Relaxed structures: AgIn3P2Te2

In AgIn3P2Te2, every Ag atom was replaced by Na or Au. Each began in the structure of AgIn3P2Te2, and the atoms and the lattice relaxed within its symmetry.

AgIn3P2Te2 (P-4m2), relaxed in LDA (VASP):
{"group": "P-4m2", "cell": {"a": 4.271, "c": 12.385}, "sites": [["Ag", "1a", 0, 0, 0], ["In", "1d", 0, 0, 0.5], ["In", "2f", 0.5, 0.5, 0.2738], ["P", "2g", 0, 0.5, 0.3867], ["Te", "2g", 0, 0.5, 0.8682]]}

AgIn3P2Te2 (P-4m2), relaxed in GAM (VASP):
{"group": "P-4m2", "cell": {"a": 4.39, "c": 13.07}, "sites": [["Ag", "1a", 0, 0, 0], ["In", "1d", 0, 0, 0.5], ["In", "2f", 0.5, 0.5, 0.2809], ["P", "2g", 0, 0.5, 0.3905], ["Te", "2g", 0, 0.5, 0.8575]]}

AgIn3P2Te2 (P-4m2), relaxed in HISS+SOC (our DFT code):
{"group": "P-4m2", "cell": {"a": 4.287, "c": 12.674}, "sites": [["Ag", "1a", 0, 0, 0], ["In", "1d", 0, 0, 0.5], ["In", "2f", 0.5, 0.5, 0.277], ["P", "2g", 0, 0.5, 0.3884], ["Te", "2g", 0, 0.5, 0.8607]]}

NaIn3P2Te2 (P-4m2), relaxed in r2SCAN (our DFT code):
{"group": "P-4m2", "cell": {"a": 4.316, "c": 13.486}, "sites": [["In", "1d", 0, 0, 0.5], ["In", "2f", 0.5, 0.5, 0.2889], ["Na", "1a", 0, 0, 0], ["P", "2g", 0, 0.5, 0.3946], ["Te", "2g", 0, 0.5, 0.841]]}

NaIn3P2Te2 (P-4m2), relaxed in GAM (VASP):
{"group": "P-4m2", "cell": {"a": 4.378, "c": 13.707}, "sites": [["In", "1d", 0, 0, 0.5], ["In", "2f", 0.5, 0.5, 0.2908], ["Na", "1a", 0, 0, 0], ["P", "2g", 0, 0.5, 0.3957], ["Te", "2g", 0, 0.5, 0.8398]]}

NaIn3P2Te2 (P-4m2), relaxed in HISS+SOC (our DFT code):
{"group": "P-4m2", "cell": {"a": 4.277, "c": 13.488}, "sites": [["In", "1d", 0, 0, 0.5], ["In", "2f", 0.5, 0.5, 0.29], ["Na", "1a", 0, 0, 0], ["P", "2g", 0, 0.5, 0.395], ["Te", "2g", 0, 0.5, 0.8389]]}

AuIn3P2Te2 (P-4m2), unstable to distortion according to a learned potential, relaxed in r2SCAN (our DFT code):
{"group": "P-4m2", "cell": {"a": 4.336, "c": 12.518}, "sites": [["Au", "1a", 0, 0, 0], ["In", "1d", 0, 0, 0.5], ["In", "2f", 0.5, 0.5, 0.2735], ["P", "2g", 0, 0.5, 0.3865], ["Te", "2g", 0, 0.5, 0.8691]]}

AuIn3P2Te2 (P-4m2), unstable to distortion according to a learned potential, relaxed in LDA (VASP):
{"group": "P-4m2", "cell": {"a": 4.283, "c": 12.298}, "sites": [["Au", "1a", 0, 0, 0], ["In", "1d", 0, 0, 0.5], ["In", "2f", 0.5, 0.5, 0.2729], ["P", "2g", 0, 0.5, 0.3861], ["Te", "2g", 0, 0.5, 0.871]]}

AuIn3P2Te2 (P-4m2), unstable to distortion according to a learned potential, relaxed in GAM (VASP):
{"group": "P-4m2", "cell": {"a": 4.4, "c": 12.848}, "sites": [["Au", "1a", 0, 0, 0], ["In", "1d", 0, 0, 0.5], ["In", "2f", 0.5, 0.5, 0.2774], ["P", "2g", 0, 0.5, 0.3887], ["Te", "2g", 0, 0.5, 0.8648]]}

AuIn3P2Te2 (P-4m2), unstable to distortion according to a learned potential, relaxed in HISS+SOC (our DFT code):
{"group": "P-4m2", "cell": {"a": 4.297, "c": 12.408}, "sites": [["Au", "1a", 0, 0, 0], ["In", "1d", 0, 0, 0.5], ["In", "2f", 0.5, 0.5, 0.273], ["P", "2g", 0, 0.5, 0.3864], ["Te", "2g", 0, 0.5, 0.8681]]}

NaIn3P2Te2 (P-4m2), held on the lattice of AgIn3P2Te2, relaxed in r2SCAN (our DFT code):
{"group": "P-4m2", "cell": {"a": 4.325, "c": 12.679}, "sites": [["In", "1d", 0, 0, 0.5], ["In", "2f", 0.5, 0.5, 0.2866], ["Na", "1a", 0, 0, 0], ["P", "2g", 0, 0.5, 0.3935], ["Te", "2g", 0, 0.5, 0.847]]}

NaIn3P2Te2 (P-4m2), held on the lattice of AgIn3P2Te2, relaxed in GAM (VASP):
{"group": "P-4m2", "cell": {"a": 4.39, "c": 13.069}, "sites": [["In", "1d", 0, 0, 0.5], ["In", "2f", 0.5, 0.5, 0.2889], ["Na", "1a", 0, 0, 0], ["P", "2g", 0, 0.5, 0.3947], ["Te", "2g", 0, 0.5, 0.8444]]}

NaIn3P2Te2 (P-4m2), held on the lattice of AgIn3P2Te2, relaxed in HISS+SOC (our DFT code):
{"group": "P-4m2", "cell": {"a": 4.287, "c": 12.673}, "sites": [["In", "1d", 0, 0, 0.5], ["In", "2f", 0.5, 0.5, 0.2872], ["Na", "1a", 0, 0, 0], ["P", "2g", 0, 0.5, 0.3936], ["Te", "2g", 0, 0.5, 0.8454]]}
